Relaxed structures from a DFT study of the MnP-type NiSi(010) / 7 atomic planes of N-terminated rock-salt TaN(111) / MnP-type NiSi(010) junction

They can include metastable forms and reference structures, such as a clean host or a free molecule. Learned potentials proposed many of the starting structures, and made any amorphous part.

The stack (40 N, 84 Ni, 84 Si and 30 Ta atoms), relaxed in r2SCAN under constraints:
238
Lattice="5.5084 0 0 0 15.4037 0 0 0 45" pbc="T T F"
Si 3.19 0.103 6.5
Ni 5.377 0.978 6.5
Si 1.372 2.67 6.5
Ni 4.693 3.545 6.5
Si 3.19 5.237 6.5
Ni 5.377 6.112 6.5
Si 1.372 7.805 6.5
Ni 4.693 8.68 6.5
Si 3.19 10.372 6.5
Ni 5.377 11.247 6.5
Si 1.372 12.939 6.5
Ni 4.693 13.814 6.5
Ni 1.939 1.059 8.179
Si 4.126 1.934 8.179
Ni 2.623 3.626 8.179
Si 0.436 4.501 8.179
Ni 1.939 6.194 8.179
Si 4.126 7.069 8.179
Ni 2.623 8.761 8.179
Si 0.436 9.636 8.179
Ni 1.939 11.328 8.179
Si 4.126 12.203 8.179
Ni 2.623 13.896 8.179
Si 0.436 14.771 8.179
Si 3.19 0.103 9.857
Ni 5.377 0.978 9.857
Si 1.372 2.67 9.857
Ni 4.693 3.545 9.857
Si 3.19 5.237 9.857
Ni 5.377 6.112 9.857
Si 1.372 7.805 9.857
Ni 4.693 8.68 9.857
Si 3.19 10.372 9.857
Ni 5.377 11.247 9.857
Si 1.372 12.939 9.857
Ni 4.693 13.814 9.857
Ni 1.931 1.033 11.531
Si 4.096 1.929 11.497
Ni 2.62 3.659 11.532
Si 0.467 4.558 11.485
Ni 1.946 6.259 11.506
Si 4.129 7.131 11.528
Ni 2.634 13.838 11.52
Si 0.46 14.712 11.515
Ni 2.602 8.796 11.566
Si 0.41 9.64 11.575
Ni 1.947 11.307 11.567
Si 4.138 12.137 11.554
Si 3.257 0.016 13.111
Ni 5.366 0.923 13.104
Si 1.275 2.685 13.09
Ni 4.684 3.606 13.066
Si 3.219 5.374 13.158
Ni 5.39 6.167 13.177
Ni 4.713 13.728 13.173
Si 1.397 7.837 13.295
Ni 4.701 8.694 13.292
Si 3.146 10.352 13.338
Ni 5.348 11.219 13.294
Si 1.402 12.875 13.255
Ni 1.912 0.971 14.6
Ni 2.681 3.694 14.571
Si 4.047 1.958 14.703
Si 0.45 14.692 14.832
Si 0.315 4.61 14.862
Ni 2.636 13.921 14.92
Ni 1.954 6.139 14.951
Si 4.137 7.072 14.97
Si 4.1 12.248 15.004
Ni 2.586 8.704 15.064
Si 0.412 9.656 15.073
Ni 1.923 11.333 15.059
Si 1.336 2.627 15.904
Ni 5.301 0.971 16.163
Ni 4.764 3.4 16.415
Si 3.09 0.26 16.462
Si 2.983 4.841 16.571
Ni 5.069 5.951 16.633
Si 1.373 7.506 16.645
Ni 5.246 11.319 16.621
Si 1.379 12.982 16.59
Ni 4.73 13.981 16.566
Ni 4.779 8.571 16.655
Si 3.105 10.227 16.708
N 2.388 0.713 18.092
N 2.32 4.421 18.207
N 2.066 13.191 18.24
N 4.936 2.59 18.332
N 2.069 7.271 18.301
Ta 1.387 2.541 18.36
N 2.425 10.216 18.373
N 5.056 14.802 18.394
N 5.057 11.673 18.535
N 5.078 5.649 18.555
N 5.06 8.705 18.578
Ta 3.958 13.27 18.997
Ta 3.941 7.182 19.063
Ta 4.074 1.094 19.497
Ta 1.294 14.82 19.492
Ta 4.103 3.996 19.586
Ta 1.271 5.619 19.569
Ta 1.344 8.857 19.585
Ta 1.316 11.602 19.553
Ta 4.16 10.223 19.732
N 2.563 2.571 20.089
N 3.223 11.971 20.637
N 3.23 14.717 20.567
N 0.399 0.951 20.673
N 3.216 5.734 20.668
N 3.25 8.509 20.708
N 0.42 13.305 20.722
N 0.375 4.177 20.828
N 0.486 7.174 20.877
N 0.393 10.114 21.019
Ta 2.359 1.137 21.728
Ta 4.953 2.501 21.835
Ta 2.393 3.951 21.821
Ta 2.375 10.271 21.965
Ta 4.992 11.774 21.952
Ta 2.299 13.302 22.006
Ta 4.915 14.805 21.993
Ta 4.897 5.722 22.137
Ta 2.337 7.172 22.123
Ta 4.932 8.535 22.23
N 1.39 14.962 22.939
N 1.296 2.498 23.081
N 1.408 5.495 23.13
N 1.363 11.771 23.236
N 4.041 1.163 23.25
N 4.075 3.938 23.29
N 1.384 8.721 23.285
N 4.069 13.105 23.321
N 4.061 10.359 23.391
N 4.728 7.102 23.869
Ta 3.131 14.853 24.226
Ta 0.439 0.815 24.372
Ta 0.512 4.053 24.389
Ta 3.188 5.677 24.372
Ta 0.466 13.474 24.405
Ta 3.217 8.579 24.461
Ta 0.488 10.256 24.466
Ta 3.35 2.49 24.895
Ta 3.333 11.806 24.96
N 2.231 0.967 25.38
N 2.213 4.023 25.403
N 2.234 13.403 25.423
Ta 0.396 7.131 25.598
N 2.355 7.082 25.626
N 2.234 10.274 25.563
N 4.866 14.86 25.585
N 5.222 2.401 25.657
N 5.224 11.885 25.718
N 4.97 5.251 25.751
N 4.903 8.959 25.866
Ni 2.511 1.101 27.303
Si 0.409 2.166 27.313
Ni 2.222 3.721 27.325
Ni 2.045 13.757 27.337
Si 4.186 14.849 27.25
Si 4.308 4.831 27.387
Ni 2.561 11.094 27.391
Si 0.403 12.094 27.368
Ni 2.526 6.272 27.543
Si 4.201 9.412 27.496
Ni 1.99 8.701 27.795
Si 0.446 7.045 28.054
Si 1.371 0.016 28.885
Ni 4.704 0.968 28.894
Ni 5.367 13.743 28.899
Si 3.154 2.601 28.988
Ni 5.337 3.533 29.007
Ni 4.655 11.155 29.038
Si 3.191 12.828 28.954
Si 1.468 5.062 29.096
Si 1.332 10.383 29.126
Si 3.244 7.714 29.255
Ni 4.61 5.978 29.387
Ni 5.378 8.701 29.358
Si 4.145 14.724 30.62
Ni 2.589 0.979 30.666
Si 0.385 1.835 30.663
Si 0.38 12.2 30.703
Ni 1.943 13.857 30.664
Ni 1.901 3.505 30.781
Si 4.072 4.298 30.8
Si 4.034 9.656 30.847
Ni 2.578 11.348 30.785
Ni 2.607 6.066 30.892
Si 0.507 6.987 30.868
Ni 1.925 8.749 30.854
Si 1.372 0.032 32.383
Ni 4.689 0.876 32.392
Si 3.161 2.542 32.43
Ni 4.671 6.013 32.426
Ni 5.36 8.639 32.427
Si 1.323 10.364 32.443
Ni 4.657 11.238 32.438
Si 3.153 12.939 32.404
Ni 5.344 13.768 32.391
Ni 5.345 3.413 32.452
Si 1.315 5.114 32.473
Si 3.195 7.743 32.461
Ni 2.598 0.992 34.101
Si 0.411 1.867 34.101
Ni 1.914 3.56 34.101
Si 4.101 4.435 34.101
Ni 2.598 6.127 34.101
Si 0.411 7.002 34.101
Ni 1.914 8.694 34.101
Si 4.101 9.569 34.101
Ni 2.598 11.261 34.101
Si 0.411 12.137 34.101
Ni 1.914 13.829 34.101
Si 4.101 14.704 34.101
Si 1.346 0.036 35.779
Ni 4.668 0.911 35.779
Si 3.165 2.603 35.779
Ni 5.352 3.478 35.779
Si 1.346 5.171 35.779
Ni 4.668 6.046 35.779
Si 3.165 7.738 35.779
Ni 5.352 8.613 35.779
Si 1.346 10.305 35.779
Ni 4.668 11.18 35.779
Si 3.165 12.873 35.779
Ni 5.352 13.748 35.779
Ni 2.598 0.992 37.458
Si 0.411 1.867 37.458
Ni 1.914 3.56 37.458
Si 4.101 4.435 37.458
Ni 2.598 6.127 37.458
Si 0.411 7.002 37.458
Ni 1.914 8.694 37.458
Si 4.101 9.569 37.458
Ni 2.598 11.261 37.458
Si 0.411 12.137 37.458
Ni 1.914 13.829 37.458
Si 4.101 14.704 37.458

The stack (40 N, 81 Ni, 81 Si and 30 Ta atoms), relaxed in r2SCAN under constraints:
232
Lattice="5.5084 0 0 0 15.4037 0 0 0 45" pbc="T T F"
Si 4.936 1.612 6.5
Ni 2.749 2.487 6.5
Si 1.246 4.179 6.5
Ni 3.433 5.055 6.5
Si 4.936 6.747 6.5
Ni 2.749 7.622 6.5
Si 1.246 9.314 6.5
Ni 3.433 10.189 6.5
Si 4.936 11.881 6.5
Ni 2.749 12.756 6.5
Si 1.246 14.449 6.5
Ni 3.433 15.324 6.5
Ni 5.503 0.001 8.179
Si 2.182 0.876 8.179
Ni 0.678 2.568 8.179
Si 4 3.443 8.179
Ni 5.503 5.136 8.179
Si 2.182 6.011 8.179
Ni 0.678 7.703 8.179
Si 4 8.578 8.179
Ni 5.503 10.27 8.179
Si 2.182 11.145 8.179
Ni 0.678 12.838 8.179
Si 4 13.713 8.179
Si 4.936 1.612 9.857
Ni 2.749 2.487 9.857
Si 1.246 4.179 9.857
Ni 3.433 5.055 9.857
Si 4.936 6.747 9.857
Ni 2.749 7.622 9.857
Si 1.246 9.314 9.857
Ni 3.433 10.189 9.857
Si 4.936 11.881 9.857
Ni 2.749 12.756 9.857
Si 1.246 14.449 9.857
Ni 3.433 15.324 9.857
Ni 5.49 0.003 11.507
Si 2.174 0.871 11.528
Ni 0.675 2.582 11.526
Si 4.014 3.471 11.521
Ni 0.001 5.165 11.524
Si 2.191 6.027 11.55
Si 3.998 8.559 11.543
Ni 5.503 10.256 11.528
Si 2.183 11.139 11.533
Ni 0.691 12.835 11.535
Si 3.995 13.712 11.525
Ni 0.675 7.713 11.55
Ni 2.756 2.49 13.134
Si 4.897 11.867 13.143
Si 4.885 1.6 13.159
Si 1.255 4.204 13.187
Ni 3.426 5.058 13.229
Ni 2.768 7.626 13.248
Si 1.241 9.319 13.242
Ni 3.428 10.162 13.188
Ni 2.784 12.748 13.214
Si 1.262 14.465 13.169
Ni 3.402 15.312 13.214
Si 4.946 6.749 13.254
Ni 0.71 12.847 14.631
Ni 5.496 0.029 14.698
Ni 0.688 2.549 14.693
Si 2.112 0.784 14.876
Si 4.008 3.357 14.885
Ni 5.487 5.071 14.909
Si 2.163 6.015 14.945
Ni 0.694 7.708 14.949
Si 4.043 8.633 14.948
Ni 5.497 10.368 14.9
Si 2.18 11.184 14.866
Si 4.071 13.697 14.89
Ni 2.688 2.312 16.361
Si 4.983 12.086 16.421
Si 1.04 3.85 16.464
Ni 3.265 4.895 16.486
Si 4.979 6.566 16.539
Ni 2.859 7.629 16.531
Si 1.205 9.316 16.503
Ni 3.414 10.333 16.485
N 0.301 12.493 17.955
N 3.24 1.83 18.103
N 0.425 3.444 18.071
N 0.31 6.471 18.12
N 0.504 9.46 18.131
N 3.137 14.024 18.118
N 0.4 0.248 18.189
N 3.257 11.018 18.293
N 3.326 4.955 18.4
N 3.318 7.924 18.401
Ta 2.308 0.218 18.812
Ta 2.266 3.394 19.034
Ta 2.101 12.538 19.036
Ta 2.147 6.458 19.101
Ta 5.081 1.803 19.231
Ta 2.271 9.467 19.177
Ta 5.021 14.128 19.185
Ta 5.129 4.912 19.449
Ta 5.099 11.01 19.415
Ta 5.17 7.981 19.484
N 3.892 0.244 20.335
N 1.492 1.813 20.402
N 3.991 12.658 20.43
N 1.415 14.104 20.396
N 4.036 3.247 20.461
N 1.649 4.919 20.549
N 1.622 11.005 20.531
N 1.657 7.936 20.643
N 4.08 6.445 20.694
N 4.077 9.489 20.677
Ta 0.371 0.274 21.502
Ta 0.457 3.43 21.616
Ta 0.416 12.459 21.619
Ta 0.525 6.39 21.663
Ta 0.539 9.534 21.67
Ta 3.249 1.737 21.805
Ta 3.244 14.139 21.806
Ta 3.4 4.739 21.856
Ta 3.378 11.178 21.859
Ta 3.375 7.957 22.077
N 5.218 14.122 22.829
N 2.099 0.228 22.899
N 5.241 1.801 22.861
N 2.185 3.262 22.953
N 5.322 7.975 23.021
N 2.146 12.594 22.973
N 5.27 4.968 23.056
N 2.365 6.362 23.117
N 5.18 10.911 23.098
N 2.322 9.554 23.154
Ta 4.132 0.279 24.004
Ta 4.166 12.632 24.048
Ta 4.207 3.304 24.051
Ta 1.515 1.742 24.391
Ta 4.273 6.526 24.358
Ta 4.181 9.301 24.437
Ta 1.64 14.144 24.395
Ta 1.687 4.805 24.451
Ta 1.268 7.925 24.489
Ta 1.431 11.061 24.558
N 0.46 0.21 25.101
N 0.45 12.67 25.135
N 0.52 3.308 25.156
N 3.321 1.788 25.355
N 0.611 6.29 25.429
N 3.304 11.188 25.429
N 3.455 14.197 25.386
N 3.51 4.762 25.467
N 0.507 9.513 25.49
N 3.16 7.829 25.651
Ni 0.919 0.1 26.978
Si 2.649 1.755 27.006
Ni 0.458 2.805 27.032
Si 4.335 4.512 27.047
Ni 0.53 12.781 27.045
Si 4.297 14.402 26.963
Si 2.755 11.677 27.055
Ni 1.001 5.515 27.156
Si 2.588 7.233 27.224
Ni 1.035 10.231 27.191
Ni 3.118 0.17 28.571
Si 5.285 1.139 28.577
Ni 3.821 2.869 28.609
Si 1.655 3.754 28.623
Ni 3.787 12.967 28.627
Si 1.601 13.918 28.601
Ni 3.106 5.483 28.706
Si 5.313 11.302 28.706
Si 5.281 6.318 28.782
Si 1.612 8.781 28.761
Ni 3.113 10.487 28.91
Ni 3.803 7.973 29.009
Ni 1.034 0.16 30.307
Si 2.575 1.839 30.285
Ni 0.386 2.722 30.307
Si 4.363 4.417 30.348
Si 4.354 14.679 30.298
Ni 1.038 5.257 30.419
Ni 0.389 7.853 30.442
Si 2.548 12.162 30.394
Ni 0.367 12.999 30.354
Si 2.503 6.951 30.488
Si 4.441 9.591 30.465
Ni 1.053 10.454 30.484
Ni 3.136 0.259 32.016
Si 5.324 1.117 32.011
Ni 3.799 2.797 32.019
Si 1.611 3.639 32.032
Si 1.61 13.983 32.027
Ni 3.113 5.338 32.069
Si 5.292 6.227 32.07
Ni 3.821 7.94 32.062
Si 1.643 8.828 32.088
Ni 3.125 10.544 32.07
Si 5.291 11.431 32.081
Ni 3.798 13.122 32.06
Ni 1.053 0.162 33.725
Si 2.556 1.854 33.725
Ni 0.37 2.729 33.725
Si 4.375 4.421 33.725
Ni 1.053 5.296 33.725
Si 2.556 6.988 33.725
Ni 0.37 7.863 33.725
Si 4.375 9.556 33.725
Ni 1.053 10.431 33.725
Si 2.556 12.123 33.725
Ni 0.37 12.998 33.725
Si 4.375 14.69 33.725
Ni 3.124 0.243 35.403
Si 5.311 1.118 35.403
Ni 3.808 2.81 35.403
Si 1.621 3.685 35.403
Ni 3.124 5.377 35.403
Si 5.311 6.252 35.403
Ni 3.808 7.945 35.403
Si 1.621 8.82 35.403
Ni 3.124 10.512 35.403
Si 5.311 11.387 35.403
Ni 3.808 13.079 35.403
Si 1.621 13.954 35.403
Ni 1.053 0.162 37.082
Si 2.556 1.854 37.082
Ni 0.37 2.729 37.082
Si 4.375 4.421 37.082
Ni 1.053 5.296 37.082
Si 2.556 6.988 37.082
Ni 0.37 7.863 37.082
Si 4.375 9.556 37.082
Ni 1.053 10.431 37.082
Si 2.556 12.123 37.082
Ni 0.37 12.998 37.082
Si 4.375 14.69 37.082

One of the parted halves (40 N, 42 Ni, 42 Si and 30 Ta atoms), relaxed in r2SCAN with the first 36 atoms held:
154
Lattice="5.5084 0 0 0 15.4037 0 0 0 45" pbc="T T F"
Si 3.19 0.103 6.5
Ni 5.377 0.978 6.5
Si 1.372 2.67 6.5
Ni 4.693 3.545 6.5
Si 3.19 5.237 6.5
Ni 5.377 6.112 6.5
Si 1.372 7.805 6.5
Ni 4.693 8.68 6.5
Si 3.19 10.372 6.5
Ni 5.377 11.247 6.5
Si 1.372 12.939 6.5
Ni 4.693 13.814 6.5
Ni 1.939 1.059 8.179
Si 4.126 1.934 8.179
Ni 2.623 3.626 8.179
Si 0.436 4.501 8.179
Ni 1.939 6.194 8.179
Si 4.126 7.069 8.179
Ni 2.623 8.761 8.179
Si 0.436 9.636 8.179
Ni 1.939 11.328 8.179
Si 4.126 12.203 8.179
Ni 2.623 13.896 8.179
Si 0.436 14.771 8.179
Si 3.19 0.103 9.857
Ni 5.377 0.978 9.857
Si 1.372 2.67 9.857
Ni 4.693 3.545 9.857
Si 3.19 5.237 9.857
Ni 5.377 6.112 9.857
Si 1.372 7.805 9.857
Ni 4.693 8.68 9.857
Si 3.19 10.372 9.857
Ni 5.377 11.247 9.857
Si 1.372 12.939 9.857
Ni 4.693 13.814 9.857
Ni 1.93 1.032 11.532
Si 4.097 1.928 11.499
Ni 2.62 3.659 11.534
Si 0.469 4.558 11.484
Ni 1.946 6.26 11.505
Si 4.129 7.133 11.526
Ni 2.634 13.836 11.521
Si 0.459 14.711 11.516
Ni 2.602 8.797 11.566
Si 0.41 9.64 11.576
Ni 1.947 11.307 11.567
Si 4.138 12.135 11.555
Si 3.258 0.012 13.11
Ni 5.365 0.92 13.106
Si 1.273 2.683 13.091
Ni 4.685 3.609 13.063
Si 3.222 5.379 13.154
Ni 5.392 6.169 13.172
Ni 4.714 13.724 13.176
Si 1.398 7.839 13.296
Ni 4.704 8.693 13.296
Si 3.148 10.351 13.338
Ni 5.349 11.217 13.296
Si 1.403 12.873 13.256
Ni 1.91 0.963 14.598
Ni 2.683 3.7 14.565
Si 4.038 1.96 14.695
Si 0.45 14.685 14.837
Si 0.308 4.622 14.863
Ni 1.956 6.14 14.946
Ni 2.639 13.917 14.92
Si 4.141 7.07 14.972
Si 4.105 12.246 15.015
Ni 2.589 8.704 15.065
Si 0.411 9.659 15.08
Ni 1.924 11.331 15.057
Si 1.333 2.631 15.887
Ni 5.301 0.976 16.145
Ni 4.762 3.398 16.406
Si 3.091 0.262 16.465
Si 2.98 4.836 16.567
Ni 5.051 5.95 16.649
Si 1.37 7.5 16.641
Ni 5.246 11.321 16.636
Si 1.371 12.98 16.584
Ni 4.729 13.993 16.584
Ni 4.781 8.567 16.664
Si 3.119 10.232 16.701
N 2.386 0.702 18.094
N 2.325 4.398 18.199
N 2.058 13.197 18.228
Ta 1.382 2.527 18.348
N 4.935 2.562 18.329
N 2.066 7.26 18.286
N 2.436 10.227 18.365
N 5.061 14.781 18.426
N 5.085 5.621 18.569
N 5.063 8.704 18.592
N 5.07 11.681 18.57
Ta 3.956 7.156 19.028
Ta 3.945 13.26 18.993
Ta 4.07 1.089 19.522
Ta 1.332 11.606 19.547
Ta 1.309 14.804 19.498
Ta 4.092 3.959 19.579
Ta 1.317 5.609 19.579
Ta 1.362 8.856 19.576
Ta 4.131 10.21 19.735
N 2.539 2.538 20.083
N 3.196 14.729 20.547
N 3.204 11.978 20.65
N 0.387 0.926 20.711
N 3.205 5.723 20.654
N 3.201 8.488 20.679
N 0.376 4.143 20.816
N 0.561 13.307 20.833
N 0.524 7.158 20.882
N 0.422 10.166 21.007
Ta 2.353 1.093 21.735
Ta 2.376 3.932 21.797
Ta 4.945 2.498 21.854
Ta 2.428 10.277 21.949
Ta 4.852 14.784 21.946
Ta 4.848 5.689 22.034
Ta 4.959 11.802 21.959
Ta 2.354 7.158 22.129
Ta 4.896 8.573 22.077
Ta 2.45 13.361 22.073
N 1.365 2.493 23.142
N 4.12 1.047 23.207
N 4.143 4 23.247
N 1.395 5.503 23.208
N 1.343 14.911 23.155
N 1.368 8.717 23.326
N 4.2 10.288 23.347
N 1.396 11.799 23.279
N 4.283 13.164 23.375
N 4.695 7.135 23.59
Ta 3.284 5.694 24.406
Ta 3.341 14.821 24.352
Ta 3.266 8.533 24.463
Ta 0.661 0.959 24.617
Ta 0.635 4.097 24.644
Ta 3.389 2.523 24.685
Ta 0.594 10.166 24.736
Ta 0.545 13.285 24.739
Ta 3.32 11.754 24.793
Ta 0.492 7.135 25.155
N 5.134 14.887 25.419
N 2.372 1.005 25.454
N 5.163 2.491 25.453
N 2.36 4.004 25.464
N 2.352 10.232 25.536
N 2.345 13.325 25.495
N 5.125 5.469 25.601
N 2.403 7.105 25.598
N 5.136 11.773 25.605
N 5.103 8.766 25.675

One of the parted halves (42 Ni and 42 Si atoms), relaxed in r2SCAN with the first 36 atoms held:
84
Lattice="5.5084 0 0 0 15.4037 0 0 0 45" pbc="T T F"
Ni 2.598 0.992 34.101
Si 0.411 1.867 34.101
Ni 1.914 3.56 34.101
Si 4.101 4.435 34.101
Ni 2.598 6.127 34.101
Si 0.411 7.002 34.101
Ni 1.914 8.694 34.101
Si 4.101 9.569 34.101
Ni 2.598 11.261 34.101
Si 0.411 12.137 34.101
Ni 1.914 13.829 34.101
Si 4.101 14.704 34.101
Si 1.346 0.036 35.779
Ni 4.668 0.911 35.779
Si 3.165 2.603 35.779
Ni 5.352 3.478 35.779
Si 1.346 5.171 35.779
Ni 4.668 6.046 35.779
Si 3.165 7.738 35.779
Ni 5.352 8.613 35.779
Si 1.346 10.305 35.779
Ni 4.668 11.18 35.779
Si 3.165 12.873 35.779
Ni 5.352 13.748 35.779
Ni 2.598 0.992 37.458
Si 0.411 1.867 37.458
Ni 1.914 3.56 37.458
Si 4.101 4.435 37.458
Ni 2.598 6.127 37.458
Si 0.411 7.002 37.458
Ni 1.914 8.694 37.458
Si 4.101 9.569 37.458
Ni 2.598 11.261 37.458
Si 0.411 12.137 37.458
Ni 1.914 13.829 37.458
Si 4.101 14.704 37.458
Ni 2.597 1.017 27.538
Si 0.484 1.844 27.466
Ni 1.914 3.583 27.537
Si 4.028 4.407 27.463
Ni 2.6 6.148 27.537
Si 0.488 6.974 27.468
Ni 1.913 8.717 27.538
Si 4.025 9.544 27.466
Ni 2.597 11.284 27.536
Si 0.484 12.11 27.466
Ni 1.912 13.851 27.538
Si 4.023 14.679 27.468
Si 1.346 0.019 29.078
Ni 4.678 0.913 29.091
Si 3.165 2.588 29.078
Ni 5.341 3.48 29.093
Si 1.348 5.152 29.079
Ni 4.68 6.046 29.091
Si 3.165 7.719 29.077
Ni 5.34 8.613 29.09
Si 1.347 10.288 29.079
Ni 4.679 11.181 29.092
Si 3.165 12.853 29.078
Ni 5.34 13.748 29.09
Si 0.42 1.863 30.746
Si 4.091 4.43 30.748
Si 0.42 6.997 30.746
Si 4.09 9.564 30.746
Si 0.42 12.132 30.746
Si 4.091 14.699 30.746
Ni 2.598 0.992 30.777
Ni 1.913 3.56 30.78
Ni 2.599 6.127 30.78
Ni 1.913 8.693 30.778
Ni 2.599 11.261 30.78
Ni 1.914 13.828 30.779
Si 1.337 0.036 32.436
Ni 4.67 0.902 32.425
Si 3.175 2.604 32.437
Ni 5.35 3.469 32.426
Si 1.337 5.17 32.437
Ni 4.671 6.037 32.426
Si 3.175 7.739 32.437
Ni 5.35 8.604 32.425
Si 1.337 10.304 32.437
Ni 4.671 11.171 32.425
Si 3.176 12.873 32.437
Ni 5.35 13.739 32.425
